Relaxed point defects in V6Fe7 (R-3m)

Each is one defect in a periodic cell, named by the atoms that it adds and removes. Nearby atoms may have rearranged, and its site needn't be the most stable one. Unless it was free, the lattice is the bulk crystal's, which may come from another functional.

Ir in place of one V atom (Fe28IrV23, net moment 30.7 μB), relaxed in r2SCAN:
52
Lattice="9.3882 0 0 -4.6941 8.1304 0 4.6941 -2.7101 8.396" pbc="T T T"
Fe -2.337 4.071 0.001
Fe 2.346 4.071 0.001
Fe 0.005 8.127 0.001
V 4.698 2.713 0.399
V 0.005 2.715 0.459
V -2.34 6.777 0.458
V 2.35 6.777 0.458
Fe 1.184 0.684 1.939
Fe 3.52 0.685 1.943
Fe 5.878 0.685 1.943
Fe 8.214 0.684 1.939
Fe 2.353 2.706 1.943
Fe 7.045 2.706 1.943
Fe 3.532 4.748 1.943
Fe 5.866 4.748 1.943
Fe 4.699 6.771 1.939
Fe -1.169 4.745 1.961
Fe 1.178 4.745 1.961
Fe 0.005 6.778 1.961
V 0.005 2.71 3.085
Ir 4.699 2.713 3.129
V -2.345 6.78 3.085
V 2.355 6.78 3.085
V 4.699 -0.009 4.222
V 9.393 0.003 4.206
V 2.336 1.349 4.179
V 7.061 1.349 4.179
V 2.342 4.074 4.222
V 7.056 4.074 4.222
V 0.005 5.423 4.18
V 4.699 5.441 4.179
V 7.045 -1.353 5.303
V 11.741 -1.353 5.302
V 9.393 2.714 5.302
V 4.699 2.713 5.41
Fe 9.393 -1.351 6.44
Fe 4.699 -1.349 6.449
Fe 3.531 0.68 6.449
Fe 5.866 0.68 6.45
Fe 8.221 0.68 6.44
Fe 10.565 0.68 6.44
Fe 2.355 2.718 6.449
Fe 7.043 2.718 6.449
Fe 1.181 4.744 6.449
Fe 3.522 4.74 6.449
Fe 5.876 4.74 6.449
Fe 8.216 4.744 6.449
V 7.035 -1.359 7.923
V 11.751 -1.358 7.923
V 9.393 2.725 7.923
V 4.699 2.713 8.038
Fe 4.699 -2.708 8.393

Ir in place of one Fe atom (Fe27IrV24, net moment 30.9 μB), relaxed in r2SCAN:
52
Lattice="9.3882 0 0 -4.6941 8.1304 0 4.6941 -2.7101 8.396" pbc="T T T"
Fe 7.042 4.065 0.005
V 2.364 6.766 0.443
V -0.011 2.716 0.467
V 4.69 2.728 0.452
V -2.365 6.77 0.452
Fe 5.935 0.659 1.93
Fe 8.209 0.68 1.948
Fe 1.168 4.747 1.948
Fe 3.525 4.749 1.949
Fe 5.862 4.746 1.943
Fe 0.049 6.726 1.93
Fe 4.69 6.768 1.949
Fe 1.109 0.702 1.955
Ir 3.509 0.684 1.959
Fe 7.04 2.709 1.952
Fe 2.293 2.754 1.955
Fe -1.173 4.744 1.952
V -0.014 2.718 3.098
V 4.703 2.721 3.076
V -2.352 6.762 3.076
V 2.355 6.771 3.092
V 4.699 -0.003 4.241
V 9.387 0 4.224
V 2.317 1.372 4.221
V 7.039 1.354 4.184
V 2.347 4.066 4.224
V 7.046 4.063 4.211
V -0.001 5.423 4.184
V 4.696 5.419 4.173
V 7.045 -1.357 5.314
V 11.738 -1.358 5.308
V 4.698 2.709 5.308
V 9.385 2.712 5.322
Fe 9.391 -1.354 6.444
Fe 7.044 2.713 6.447
Fe 3.521 4.74 6.444
Fe 5.88 4.736 6.415
Fe 8.214 4.739 6.447
Fe 4.694 -1.351 6.453
Fe 3.527 0.674 6.453
Fe 5.864 0.675 6.453
Fe 8.219 0.673 6.453
Fe 10.558 0.672 6.458
Fe 2.35 2.716 6.458
Fe 1.179 4.741 6.453
V 7.035 -1.351 7.913
V 11.737 -1.36 7.933
V 4.699 2.712 7.933
V 9.387 2.711 7.938
Fe 7.037 1.365 8.394
Fe 4.744 5.392 8.362
Fe 9.378 5.419 8.394
